Relaxed structures from a DFT study of the Σ97 (5 5 12)[1-10] symmetric tilt grain boundary in bcc Mo

They can include metastable forms and reference structures, such as a clean host or a free molecule. Learned potentials proposed many of the starting structures, and made any amorphous part.

One form of the boundary (Mo112), relaxed in r2SCAN:
112
Lattice="4.4559 0 0 -2.2279 15.5158 0 0 0 25.7655" pbc="T T T"
Mo 0 4.65 0.536
Mo 0 1.923 0.583
Mo 2.228 11.926 0.648
Mo 2.228 14.69 0.611
Mo 2.228 9.176 0.738
Mo 2.228 6.593 1.511
Mo 2.228 3.801 1.749
Mo 2.228 1.071 1.829
Mo 0 13.841 1.871
Mo 0 11.093 1.957
Mo 0 8.43 2.157
Mo 0 5.713 2.826
Mo 0 0.225 3.118
Mo 0 2.954 3.054
Mo 2.228 13 3.192
Mo 2.228 10.287 3.363
Mo 2.228 7.626 3.798
Mo 2.228 4.887 4.164
Mo 2.228 2.156 4.344
Mo 0 14.936 4.418
Mo 0 12.213 4.521
Mo 0 9.521 4.756
Mo 0 6.808 5.196
Mo 0 4.095 5.507
Mo 0 1.365 5.661
Mo 2.228 14.151 5.732
Mo 2.228 11.421 5.886
Mo 2.228 8.708 6.197
Mo 2.228 5.995 6.637
Mo 2.228 3.303 6.872
Mo 2.228 0.579 6.975
Mo 0 13.36 7.049
Mo 0 10.628 7.228
Mo 0 7.89 7.595
Mo 0 5.229 8.03
Mo 0 2.515 8.201
Mo 2.228 12.562 8.339
Mo 2.228 15.291 8.275
Mo 2.228 9.803 8.566
Mo 2.228 7.085 9.235
Mo 2.228 4.422 9.436
Mo 2.228 1.675 9.522
Mo 0 11.715 9.643
Mo 0 14.445 9.564
Mo 0 8.923 9.881
Mo 0 3.59 10.744
Mo 0 6.34 10.654
Mo 0 0.826 10.782
Mo 2.228 13.593 10.81
Mo 2.228 10.866 10.856
Mo 2.228 2.701 12.138
Mo 2.228 5.49 12.138
Mo 2.228 8.144 12.138
Mo 0 9.9 12.138
Mo 0 12.701 12.138
Mo 0 15.429 12.138
Mo 2.228 10.866 13.419
Mo 0 0.826 13.493
Mo 0 3.59 13.531
Mo 2.228 13.593 13.466
Mo 0 6.34 13.621
Mo 0 8.923 14.394
Mo 0 11.715 14.632
Mo 0 14.445 14.711
Mo 2.228 1.675 14.753
Mo 2.228 4.422 14.84
Mo 2.228 7.085 15.04
Mo 2.228 9.803 15.709
Mo 2.228 12.562 15.937
Mo 2.228 15.291 16.001
Mo 0 2.515 16.074
Mo 0 5.229 16.245
Mo 0 7.89 16.681
Mo 0 10.628 17.047
Mo 0 13.36 17.227
Mo 2.228 0.579 17.301
Mo 2.228 3.303 17.403
Mo 2.228 5.995 17.638
Mo 2.228 8.708 18.079
Mo 2.228 11.421 18.389
Mo 2.228 14.151 18.543
Mo 0 1.365 18.615
Mo 0 4.095 18.769
Mo 0 6.808 19.079
Mo 0 9.521 19.52
Mo 0 12.213 19.755
Mo 2.228 2.156 19.931
Mo 0 14.936 19.857
Mo 2.228 4.887 20.111
Mo 2.228 7.626 20.477
Mo 2.228 10.287 20.913
Mo 2.228 13 21.084
Mo 0 0.225 21.157
Mo 0 2.954 21.221
Mo 0 5.713 21.449
Mo 0 8.43 22.118
Mo 0 11.093 22.319
Mo 2.228 1.071 22.447
Mo 0 13.841 22.405
Mo 2.228 3.801 22.526
Mo 2.228 6.593 22.764
Mo 2.228 9.176 23.537
Mo 2.228 11.926 23.627
Mo 0 1.923 23.693
Mo 0 4.65 23.739
Mo 2.228 14.69 23.665
Mo 2.228 0.086 25.02
Mo 2.228 2.815 25.02
Mo 2.228 5.616 25.02
Mo 0 7.372 25.02
Mo 0 10.026 25.02
Mo 0 12.814 25.02

One form of the boundary (Mo226), relaxed in r2SCAN:
226
Lattice="8.9117 0 0 -2.2279 15.5158 0 0 0 26.0332" pbc="T T T"
Mo 1.11 14.118 0.283
Mo 5.571 14.132 0.269
Mo 5.575 11.391 0.548
Mo 1.108 11.386 0.558
Mo 1.113 5.975 0.749
Mo 5.569 5.975 0.75
Mo 1.113 8.678 0.676
Mo 5.57 8.681 0.671
Mo 1.111 3.281 0.92
Mo 5.571 3.274 0.922
Mo 1.109 0.551 1.261
Mo 5.573 0.555 1.257
Mo 3.341 13.309 1.634
Mo -1.114 13.32 1.677
Mo -1.116 10.608 1.899
Mo 3.343 10.61 1.897
Mo -1.114 7.907 1.999
Mo 3.341 7.906 1.997
Mo 3.342 5.202 2.085
Mo 7.796 5.199 2.083
Mo 3.341 2.482 2.289
Mo 7.797 2.479 2.277
Mo 1.107 15.226 2.657
Mo 5.575 15.23 2.65
Mo 1.097 12.523 3.077
Mo 5.586 12.526 3.073
Mo 1.113 7.119 3.332
Mo 5.57 7.124 3.327
Mo 1.114 9.836 3.254
Mo 5.568 9.835 3.253
Mo 1.113 4.419 3.409
Mo 5.569 4.405 3.411
Mo 1.11 1.658 3.624
Mo 5.572 1.651 3.634
Mo 3.342 14.402 4.037
Mo -1.116 14.444 4.219
Mo -1.116 11.761 4.463
Mo 3.342 11.776 4.464
Mo 3.342 6.317 4.63
Mo 7.796 6.314 4.63
Mo -1.115 9.044 4.579
Mo 3.341 9.042 4.577
Mo 3.339 3.59 4.706
Mo 7.799 3.593 4.706
Mo 3.305 0.808 4.955
Mo 7.831 0.808 4.953
Mo 1.048 13.66 5.704
Mo 5.635 13.661 5.702
Mo 1.107 10.939 5.835
Mo 5.576 10.942 5.833
Mo 1.114 5.435 5.93
Mo 5.569 5.451 5.917
Mo 1.113 8.189 5.89
Mo 5.57 8.189 5.891
Mo 1.113 2.712 5.975
Mo 5.569 2.728 5.993
Mo 3.341 15.448 6.292
Mo 3.342 12.866 7.046
Mo 3.339 7.336 7.146
Mo 7.801 7.335 7.142
Mo -1.114 10.094 7.12
Mo 3.342 10.111 7.111
Mo -1.115 12.882 7.071
Mo 3.304 1.83 7.19
Mo 7.834 1.83 7.187
Mo 3.342 4.597 7.161
Mo 7.798 4.596 7.165
Mo 1.115 0.164 7.635
Mo 5.57 0.96 8.453
Mo 1.117 3.474 8.471
Mo 5.571 3.647 8.47
Mo 1.115 6.296 8.49
Mo 5.57 6.331 8.493
Mo 1.112 9.068 8.507
Mo 5.571 9.071 8.505
Mo 1.117 11.848 8.546
Mo 5.566 11.855 8.544
Mo 1.097 14.562 8.754
Mo 5.588 14.562 8.759
Mo 3.271 1.664 9.672
Mo 7.872 1.665 9.668
Mo 3.331 4.397 9.799
Mo 7.811 4.396 9.805
Mo 3.338 7.112 9.838
Mo 7.803 7.109 9.836
Mo 3.341 9.85 9.869
Mo -1.112 9.853 9.875
Mo -1.113 12.61 9.971
Mo 3.342 12.595 9.979
Mo -1.113 15.256 10.39
Mo 3.345 15.236 10.613
Mo 1.115 2.494 10.921
Mo 5.572 2.53 10.947
Mo 1.115 5.227 11.061
Mo 5.57 5.233 11.071
Mo 1.114 7.942 11.121
Mo 5.571 7.945 11.123
Mo 1.113 10.672 11.194
Mo 5.572 10.671 11.191
Mo 1.1 13.354 11.402
Mo 5.587 13.356 11.407
Mo 3.337 0.555 11.921
Mo 7.805 0.563 11.924
Mo 3.34 3.336 12.247
Mo 7.802 3.333 12.25
Mo 3.342 6.045 12.375
Mo 7.799 6.047 12.375
Mo -1.114 8.757 12.437
Mo 3.343 8.756 12.438
Mo -1.113 11.458 12.561
Mo 3.343 11.457 12.558
Mo -1.115 14.15 12.842
Mo 3.346 14.137 12.889
Mo 1.113 1.384 13.286
Mo 5.574 1.398 13.3
Mo 1.109 4.124 13.564
Mo 5.576 4.129 13.574
Mo 1.114 6.834 13.688
Mo 5.571 6.838 13.692
Mo 1.115 9.541 13.766
Mo 5.571 9.54 13.765
Mo 1.113 12.242 13.939
Mo 5.573 12.235 13.936
Mo 1.111 14.961 14.274
Mo 5.575 14.965 14.277
Mo 3.343 2.206 14.651
Mo 7.798 2.195 14.694
Mo 3.341 4.906 14.914
Mo 7.8 4.907 14.915
Mo 3.343 7.61 15.014
Mo 7.798 7.609 15.016
Mo -1.112 10.316 15.1
Mo 3.341 10.314 15.101
Mo -1.113 13.036 15.294
Mo 3.343 13.034 15.306
Mo 1.108 0.286 15.667
Mo 5.577 0.289 15.674
Mo 1.098 2.989 16.09
Mo 5.587 2.993 16.094
Mo 1.116 5.681 16.269
Mo 5.569 5.68 16.27
Mo 1.114 8.392 16.344
Mo 5.571 8.397 16.348
Mo 1.115 11.111 16.428
Mo 5.57 11.097 16.426
Mo 5.574 13.858 16.64
Mo 1.112 13.864 16.651
Mo 3.342 1.113 17.054
Mo 7.8 1.071 17.235
Mo 3.342 3.74 17.481
Mo 7.8 3.755 17.479
Mo 3.343 6.474 17.594
Mo 7.798 6.471 17.596
Mo -1.112 9.202 17.646
Mo 3.342 9.199 17.646
Mo -1.115 11.923 17.722
Mo 3.345 11.926 17.723
Mo -1.147 14.707 17.97
Mo 3.379 14.708 17.972
Mo 1.049 1.855 18.719
Mo 5.636 1.856 18.721
Mo 1.108 4.574 18.849
Mo 5.577 4.576 18.851
Mo 1.114 7.327 18.908
Mo 5.571 7.327 18.907
Mo 1.115 10.064 18.933
Mo 5.569 10.081 18.946
Mo 1.115 12.788 19.009
Mo 5.571 12.803 18.991
Mo 3.343 0.067 19.308
Mo 3.342 2.65 20.063
Mo 7.799 2.634 20.088
Mo 3.342 5.404 20.127
Mo 7.798 5.422 20.137
Mo -1.117 8.181 20.158
Mo 3.345 8.18 20.163
Mo -1.114 10.92 20.181
Mo 3.342 10.919 20.178
Mo -1.151 13.686 20.204
Mo 3.38 13.686 20.207
Mo 5.569 15.351 20.652
Mo 1.112 6.445 21.521
Mo 5.571 6.447 21.523
Mo 1.114 9.184 21.51
Mo 5.569 9.219 21.507
Mo 1.112 11.869 21.487
Mo 5.567 12.041 21.487
Mo 1.114 14.556 21.47
Mo 1.117 3.661 21.561
Mo 5.566 3.668 21.562
Mo 1.096 0.954 21.776
Mo 5.587 0.954 21.771
Mo -1.188 13.85 22.685
Mo 3.413 13.852 22.688
Mo -1.127 11.119 22.821
Mo 3.353 11.119 22.815
Mo 3.343 5.666 22.885
Mo 7.796 5.663 22.892
Mo -1.119 8.407 22.853
Mo 3.346 8.404 22.855
Mo 3.342 2.921 22.995
Mo 7.797 2.906 22.987
Mo 7.797 0.26 23.406
Mo 3.339 0.28 23.629
Mo 5.569 13.022 23.938
Mo 1.112 12.986 23.964
Mo 1.113 7.571 24.139
Mo 5.569 7.573 24.138
Mo 1.113 10.282 24.088
Mo 5.569 10.289 24.078
Mo 1.112 4.844 24.207
Mo 5.571 4.844 24.211
Mo 1.096 2.16 24.423
Mo 5.584 2.162 24.419
Mo -1.121 14.953 24.941
Mo 3.347 14.96 24.938
Mo -1.118 12.182 25.267
Mo 3.344 12.18 25.263
Mo -1.115 9.468 25.392
Mo 3.342 9.471 25.391
Mo 3.341 6.76 25.454
Mo 7.797 6.759 25.454
Mo 3.341 4.059 25.575
Mo 7.796 4.058 25.578
Mo 3.338 1.379 25.906
Mo 7.799 1.366 25.859

One form of the boundary (Mo230), relaxed in r2SCAN:
230
Lattice="8.9117 0 0 -2.2279 15.5158 0 0 0 26.4649" pbc="T T T"
Mo 3.344 7.647 0.1
Mo 7.797 7.641 0.098
Mo 3.341 4.941 0.161
Mo 7.799 4.944 0.162
Mo 3.348 2.222 0.279
Mo 7.791 2.218 0.28
Mo 1.136 14.916 0.584
Mo 5.549 14.914 0.588
Mo 1.153 12.226 1.227
Mo 5.533 12.223 1.224
Mo 1.113 6.815 1.422
Mo 5.571 6.811 1.424
Mo 1.119 9.534 1.373
Mo 5.567 9.533 1.375
Mo 1.114 4.101 1.459
Mo 5.571 4.094 1.475
Mo 1.116 1.373 1.562
Mo 5.569 1.351 1.585
Mo -1.114 14.057 1.884
Mo -1.112 11.463 2.604
Mo 3.343 11.467 2.636
Mo 3.345 14.117 2.563
Mo 3.341 3.254 2.718
Mo 7.802 3.256 2.714
Mo 3.345 5.973 2.693
Mo 7.796 5.974 2.695
Mo -1.115 8.719 2.667
Mo 3.345 8.703 2.669
Mo 3.366 0.505 2.774
Mo 7.774 0.505 2.775
Mo 5.573 2.199 4.034
Mo 1.115 2.367 4.029
Mo 1.114 5.034 4.046
Mo 5.572 4.989 4.047
Mo -1.114 15.196 4.009
Mo 5.567 7.745 4.056
Mo 1.118 7.751 4.057
Mo 1.113 10.528 4.079
Mo 5.572 10.523 4.08
Mo 1.19 13.281 4.242
Mo 5.494 13.278 4.244
Mo 3.396 0.396 5.243
Mo 7.746 0.397 5.243
Mo 3.35 3.139 5.362
Mo 7.793 3.136 5.363
Mo 3.346 5.839 5.405
Mo 7.795 5.843 5.402
Mo -1.115 8.56 5.435
Mo 3.344 8.559 5.437
Mo -1.112 11.284 5.529
Mo 3.342 11.275 5.53
Mo 3.344 13.929 5.739
Mo -1.113 13.91 6.135
Mo 1.117 1.245 6.483
Mo 5.569 1.208 6.459
Mo 1.114 3.97 6.631
Mo 5.571 3.967 6.619
Mo 1.115 6.669 6.697
Mo 5.57 6.664 6.696
Mo 1.113 9.363 6.763
Mo 5.571 9.363 6.761
Mo 1.137 12.04 6.924
Mo 5.548 12.039 6.927
Mo 1.125 14.753 7.435
Mo 5.561 14.753 7.43
Mo 3.347 2.069 7.79
Mo 7.793 2.066 7.787
Mo 3.341 4.784 7.946
Mo 7.799 4.787 7.943
Mo 3.344 7.477 8.025
Mo 7.796 7.471 8.027
Mo -1.112 10.149 8.129
Mo 3.341 10.148 8.131
Mo -1.115 12.805 8.418
Mo 3.343 12.827 8.353
Mo 1.118 0.08 8.79
Mo 5.567 0.056 8.769
Mo 1.116 2.863 9.105
Mo 5.568 2.863 9.093
Mo 1.116 5.577 9.272
Mo 5.568 5.569 9.269
Mo 1.113 8.247 9.373
Mo 5.57 8.248 9.37
Mo 1.121 10.914 9.507
Mo 5.564 10.91 9.507
Mo 1.116 13.619 9.792
Mo 5.568 13.62 9.783
Mo 3.345 0.905 10.143
Mo 7.794 0.896 10.13
Mo 7.799 3.667 10.44
Mo 3.341 3.66 10.466
Mo 3.344 6.34 10.623
Mo 7.795 6.338 10.623
Mo -1.112 9.006 10.728
Mo 3.34 9.005 10.728
Mo -1.116 11.685 10.875
Mo 3.343 11.691 10.86
Mo 3.339 14.447 11.146
Mo -1.111 14.455 11.152
Mo 1.122 1.737 11.513
Mo 5.561 1.735 11.506
Mo 1.127 4.438 11.841
Mo 5.556 4.434 11.842
Mo 1.113 7.095 11.993
Mo 5.571 7.095 11.99
Mo 1.116 9.783 12.08
Mo 5.567 9.774 12.076
Mo 1.115 12.488 12.215
Mo 5.569 12.493 12.206
Mo 1.116 15.288 12.507
Mo 5.567 15.272 12.478
Mo 7.798 2.55 12.872
Mo 3.341 2.515 13.014
Mo 3.344 5.185 13.227
Mo 7.795 5.182 13.229
Mo -1.113 7.875 13.33
Mo 3.34 7.869 13.333
Mo -1.115 10.571 13.394
Mo 3.343 10.575 13.393
Mo -1.108 13.298 13.513
Mo 3.335 13.294 13.512
Mo 1.134 0.601 13.821
Mo 5.548 0.6 13.816
Mo 1.151 3.292 14.457
Mo 5.53 3.29 14.459
Mo 1.117 5.983 14.607
Mo 5.565 5.982 14.606
Mo 1.112 8.705 14.657
Mo 5.57 8.701 14.655
Mo 1.113 11.422 14.707
Mo 5.57 11.414 14.691
Mo 5.568 14.142 14.794
Mo 1.115 14.165 14.818
Mo 7.797 1.459 15.117
Mo 3.338 1.399 15.796
Mo 7.796 4.053 15.837
Mo 3.341 4.049 15.868
Mo 3.339 6.812 15.901
Mo 7.799 6.797 15.9
Mo -1.113 9.541 15.928
Mo 3.339 9.542 15.925
Mo -1.118 12.26 15.947
Mo 3.343 12.262 15.95
Mo -1.09 15.011 16.007
Mo 3.318 15.011 16.007
Mo 7.798 0.319 17.241
Mo 1.111 4.992 17.313
Mo 5.571 4.987 17.312
Mo 1.117 7.771 17.289
Mo 5.566 7.764 17.289
Mo 1.112 10.527 17.279
Mo 5.57 10.482 17.278
Mo 5.569 13.149 17.261
Mo 1.111 13.317 17.266
Mo 1.19 2.237 17.476
Mo 5.494 2.235 17.475
Mo -1.062 15.119 18.475
Mo 3.288 15.12 18.476
Mo -1.111 9.673 18.634
Mo 3.338 9.677 18.637
Mo -1.109 12.38 18.595
Mo 3.334 12.377 18.595
Mo 3.339 6.957 18.67
Mo 7.799 6.956 18.668
Mo 3.342 4.24 18.763
Mo 7.796 4.232 18.761
Mo 3.34 1.586 18.972
Mo 7.797 1.606 19.368
Mo 1.115 14.307 19.691
Mo 5.567 14.271 19.716
Mo 5.569 8.847 19.929
Mo 1.114 8.852 19.929
Mo 1.113 11.549 19.852
Mo 5.57 11.546 19.863
Mo 1.112 6.153 19.993
Mo 5.57 6.153 19.995
Mo 1.136 3.476 20.159
Mo 5.547 3.475 20.157
Mo 1.123 0.763 20.663
Mo 5.559 0.763 20.667
Mo 3.337 13.446 21.023
Mo -1.109 13.45 21.019
Mo -1.115 10.729 21.175
Mo 3.343 10.732 21.178
Mo -1.113 8.044 21.26
Mo 3.34 8.039 21.258
Mo 3.343 5.367 21.363
Mo 7.795 5.367 21.361
Mo 3.341 2.689 21.585
Mo 7.798 2.71 21.65
Mo 5.566 15.435 22.022
Mo 1.117 15.46 22.002
Mo 1.116 12.653 22.326
Mo 5.568 12.652 22.337
Mo 1.116 9.947 22.502
Mo 5.567 9.939 22.504
Mo 1.113 7.268 22.603
Mo 5.571 7.268 22.605
Mo 1.12 4.605 22.739
Mo 5.563 4.602 22.74
Mo 1.116 1.896 23.016
Mo 5.568 1.896 23.024
Mo -1.11 14.619 23.362
Mo 3.339 14.611 23.376
Mo -1.115 11.848 23.672
Mo 3.343 11.856 23.698
Mo -1.111 9.178 23.856
Mo 3.34 9.175 23.856
Mo 3.344 6.511 23.961
Mo 7.795 6.51 23.961
Mo 3.34 3.825 24.093
Mo 7.799 3.83 24.108
Mo 3.345 1.069 24.379
Mo 7.795 1.061 24.385
Mo 1.122 13.78 24.739
Mo 5.561 13.779 24.745
Mo 1.128 11.082 25.075
Mo 5.557 11.077 25.074
Mo 1.113 8.42 25.222
Mo 5.571 8.421 25.225
Mo 1.116 5.741 25.308
Mo 5.568 5.733 25.312
Mo 1.115 3.023 25.438
Mo 5.569 3.028 25.448
Mo 1.117 0.244 25.71
Mo 5.567 0.228 25.739
Mo -1.114 12.966 26.104
Mo 3.343 13.001 26.247
Mo -1.111 10.334 26.462
Mo 3.34 10.331 26.459

The cleaved cell (Mo112), relaxed in r2SCAN:
112
Lattice="4.4559 0 0 -2.2279 15.5158 0 0 0 38.7655" pbc="T T F"
Mo 0.001 10.202 6.96
Mo 0.001 12.753 7.139
Mo 0.001 15.498 7.353
Mo 2.229 2.719 7.577
Mo 2.229 5.501 7.804
Mo 2.229 8.178 8.008
Mo 2.229 10.908 8.091
Mo 2.229 13.598 8.278
Mo 0.001 0.823 8.502
Mo 0.001 3.547 8.718
Mo 0.001 6.298 8.972
Mo 0.001 9.033 9.196
Mo 0.001 11.783 9.479
Mo 0.001 14.492 9.646
Mo 2.229 1.707 9.854
Mo 2.229 4.44 10.081
Mo 2.229 7.167 10.355
Mo 2.229 9.862 10.617
Mo 2.229 12.552 10.809
Mo 2.229 15.255 10.986
Mo 0.001 2.476 11.189
Mo 0.001 5.217 11.435
Mo 0.001 7.936 11.73
Mo 0.001 10.632 11.985
Mo 0.001 13.328 12.199
Mo 2.229 0.524 12.37
Mo 2.229 3.27 12.57
Mo 2.229 6.017 12.823
Mo 2.229 8.746 13.125
Mo 2.229 11.421 13.363
Mo 2.229 14.101 13.525
Mo 0.001 1.31 13.678
Mo 0.001 4.074 13.892
Mo 0.001 6.84 14.175
Mo 0.001 9.537 14.505
Mo 0.001 12.205 14.723
Mo 0.001 14.904 14.869
Mo 2.229 2.124 15.005
Mo 2.229 4.898 15.234
Mo 2.229 7.666 15.582
Mo 2.229 10.315 15.918
Mo 2.229 12.988 16.082
Mo 0.001 0.183 16.177
Mo 0.001 2.921 16.288
Mo 0.001 5.723 16.556
Mo 0.001 8.449 17.115
Mo 0.001 11.091 17.331
Mo 0.001 13.806 17.421
Mo 2.229 1.018 17.493
Mo 2.229 3.762 17.601
Mo 2.229 6.586 17.867
Mo 2.229 9.182 18.564
Mo 0.001 1.85 18.745
Mo 2.229 11.903 18.669
Mo 2.229 14.634 18.711
Mo 0.001 4.59 18.81
Mo 0.001 7.354 19.906
Mo 0.001 10.009 20.044
Mo 2.229 0.041 20.067
Mo 2.229 2.758 20.076
Mo 2.229 5.534 20.087
Mo 0.001 12.79 20.058
Mo 0.001 1.9 21.395
Mo 0.001 4.633 21.355
Mo 2.229 14.663 21.426
Mo 2.229 11.917 21.463
Mo 2.229 9.185 21.552
Mo 2.229 6.604 22.291
Mo 2.229 3.785 22.572
Mo 2.229 1.042 22.659
Mo 0.001 13.824 22.707
Mo 0.001 11.099 22.789
Mo 0.001 8.455 22.98
Mo 0.001 5.744 23.609
Mo 0.001 0.203 23.949
Mo 0.001 2.939 23.855
Mo 2.229 12.996 24.046
Mo 2.229 10.31 24.208
Mo 2.229 7.657 24.584
Mo 2.229 4.893 24.933
Mo 2.229 2.121 25.144
Mo 0.001 14.9 25.261
Mo 0.001 12.209 25.38
Mo 0.001 9.549 25.59
Mo 0.001 6.858 25.957
Mo 0.001 4.096 26.24
Mo 0.001 1.33 26.442
Mo 2.229 14.124 26.58
Mo 2.229 11.433 26.763
Mo 2.229 8.763 27.029
Mo 2.229 6.043 27.363
Mo 2.229 3.292 27.62
Mo 2.229 0.546 27.81
Mo 0.001 13.353 27.96
Mo 0.001 10.677 28.135
Mo 0.001 7.994 28.408
Mo 0.001 5.271 28.713
Mo 0.001 2.522 28.95
Mo 2.229 15.298 29.145
Mo 2.229 12.594 29.293
Mo 2.229 9.853 29.561
Mo 2.229 7.127 29.808
Mo 2.229 4.365 30.081
Mo 2.229 1.633 30.3
Mo 0.001 14.406 30.511
Mo 0.001 11.72 30.675
Mo 0.001 9.016 30.763
Mo 0.001 6.338 30.974
Mo 0.001 3.533 31.217
Mo 0.001 0.788 31.44
Mo 2.229 13.557 31.636
Mo 2.229 11.001 31.806

The cleaved cell (Mo112), relaxed in r2SCAN:
112
Lattice="4.4559 0 0 -2.2279 15.5158 0 0 0 38.7655" pbc="T T F"
Mo 0.001 0.902 6.565
Mo 0.001 3.465 6.77
Mo 0.001 6.263 7.044
Mo 0.001 8.968 7.29
Mo 0.001 11.667 7.501
Mo 0.001 14.328 7.641
Mo 2.229 1.593 7.687
Mo 2.229 4.31 7.911
Mo 2.229 7.078 8.205
Mo 2.229 9.782 8.453
Mo 2.229 12.481 8.66
Mo 2.229 15.202 8.786
Mo 0.001 2.475 9.073
Mo 0.001 5.221 9.299
Mo 0.001 7.954 9.589
Mo 0.001 10.645 9.831
Mo 0.001 13.337 10.023
Mo 2.229 0.512 10.199
Mo 2.229 3.239 10.39
Mo 2.229 5.996 10.644
Mo 2.229 8.733 10.954
Mo 2.229 11.403 11.195
Mo 2.229 14.073 11.376
Mo 0.001 1.264 11.531
Mo 0.001 4.051 11.761
Mo 0.001 6.824 12.058
Mo 0.001 9.513 12.409
Mo 0.001 12.163 12.606
Mo 0.001 14.854 12.74
Mo 2.229 2.072 12.858
Mo 2.229 4.841 13.067
Mo 2.229 7.608 13.428
Mo 2.229 10.257 13.799
Mo 2.229 12.939 13.937
Mo 0.001 0.142 14.027
Mo 0.001 2.88 14.135
Mo 0.001 5.691 14.385
Mo 0.001 8.404 15.023
Mo 0.001 11.055 15.209
Mo 2.229 0.992 15.338
Mo 0.001 13.774 15.285
Mo 2.229 3.735 15.43
Mo 2.229 6.555 15.704
Mo 2.229 9.135 16.439
Mo 2.229 11.866 16.528
Mo 0.001 1.838 16.594
Mo 0.001 4.583 16.64
Mo 2.229 14.61 16.557
Mo 2.229 0.01 17.933
Mo 2.229 2.729 17.924
Mo 2.229 5.492 17.908
Mo 0.001 12.763 17.936
Mo 0.001 9.978 17.963
Mo 0.001 7.333 18.166
Mo 0.001 1.852 19.249
Mo 0.001 4.591 19.185
Mo 2.229 11.901 19.327
Mo 2.229 14.633 19.282
Mo 2.229 9.177 19.445
Mo 2.229 6.576 20.127
Mo 2.229 3.754 20.404
Mo 2.229 1.014 20.505
Mo 0.001 13.804 20.576
Mo 0.001 11.093 20.667
Mo 0.001 8.449 20.893
Mo 0.001 5.724 21.437
Mo 0.001 2.925 21.707
Mo 0.001 0.186 21.817
Mo 2.229 12.987 21.914
Mo 2.229 10.316 22.079
Mo 2.229 7.66 22.412
Mo 2.229 4.901 22.769
Mo 2.229 2.122 23
Mo 0.001 14.905 23.131
Mo 0.001 12.205 23.286
Mo 0.001 9.539 23.491
Mo 0.001 6.847 23.823
Mo 0.001 4.081 24.105
Mo 0.001 1.318 24.311
Mo 2.229 14.112 24.468
Mo 2.229 11.431 24.647
Mo 2.229 8.754 24.884
Mo 2.229 6.018 25.181
Mo 2.229 3.266 25.438
Mo 2.229 0.523 25.646
Mo 0.001 13.333 25.8
Mo 0.001 10.626 26.029
Mo 0.001 7.93 26.285
Mo 0.001 5.213 26.565
Mo 0.001 2.485 26.808
Mo 2.229 15.267 26.98
Mo 2.229 12.534 27.173
Mo 2.229 9.847 27.366
Mo 2.229 7.165 27.643
Mo 2.229 4.449 27.94
Mo 2.229 1.705 28.166
Mo 0.001 14.467 28.348
Mo 0.001 11.765 28.506
Mo 0.001 9.03 28.802
Mo 0.001 6.292 29.028
Mo 0.001 3.572 29.287
Mo 0.001 0.911 29.543
Mo 2.229 13.669 29.642
Mo 2.229 8.202 29.997
Mo 2.229 10.93 29.951
Mo 2.229 5.524 30.205
Mo 2.229 2.712 30.462
Mo 0.001 15.514 30.73
Mo 0.001 10.182 31.07
Mo 0.001 12.805 31.054
Mo 2.229 14.635 31.928
Mo 2.229 12.181 32.2
